RbNaAg2Se2Te4 (C2)

RbNaAg2Se2Te4 was built from RbAuSeS2 (C2/c; itself a constructed crystal) by replacing S by Te, then replacing Au by Ag, then replacing 50% of the Rb by Na in an ordered pattern.

How was it computed?
r2SCAN: meta-GGA DFT (our DFT code), gave the structure
G0W0@r2SCAN: many-body GW (VASP), at the r2SCAN geometry
PBEsol: plane-wave DFT (our DFT code), relaxed for itself

Computing times, on virtual CPUs of a shared AMD EPYC server
Method | k-points | One run
r2SCAN (our DFT code) | 6×6×4 | 2.4 min on 2 CPUs
PBEsol (our DFT code) | 6×6×4 | 2.6 min on 1 CPU
HSE06 (our DFT code) | 6×6×4 | 2.3 min on 8 CPUs
HSE06 (VASP) | 3×3×2 | not given
G0W0@r2SCAN (VASP) | 3×3×2 | not given
evGW0@r2SCAN (VASP) | 3×3×2 | not given
One run is the wall time to compute the 10-atom cell from scratch, at fixed geometry with those k-points, plus any analysis of its bands, orbitals and charges, which differs between methods.

A machine-learned potential finds that this structure, once disturbed, distorts and gains at least 13 meV per atom. The G0W0@r2SCAN k-mesh misses a band edge, which was reached by a step of 0.25 eV along the r2SCAN bands. Spin-orbit coupling is left out of the properties listed below, though the crystal holds Te.

What does the calculation predict?
Band gap (eV): r2SCAN gives 0.13, G0W0@r2SCAN gives 0.53, PBEsol gives 0.00
Formation energy (eV/atom): r2SCAN gives −0.379, PBEsol gives −0.286
Volume per atom (Å³): r2SCAN gives 32.09, PBEsol gives 30.17

The self-consistent evGW0@r2SCAN in the program VASP gives a band gap of 0.60 eV. r2SCAN+SOC in our DFT code has no result, as its electronic state failed the program's own checks.

What is known of its stability?
At 0 K, r2SCAN finds it unstable, with imaginary vibration at the zone centre (down to 39i cm⁻¹).

Where are the atoms?
The crystal is monoclinic, C2 (No. 5), with a = 6.890 Å, b = 10.776 Å, c = 8.838 Å, β = 102.0°. Its sites are Te 4c (0.257, 0.4588, 0.315), 4c (0.259, 0.0570, 0.192); Se 2b (0, 0.8094, 1/2), 2a (0, 0.1954, 0); Na 2b (0, 0.1978, 1/2); Rb 2a (0, 0.7947, 0); Ag 2b (0, 0.5053, 1/2), 2a (0, 0.4658, 0).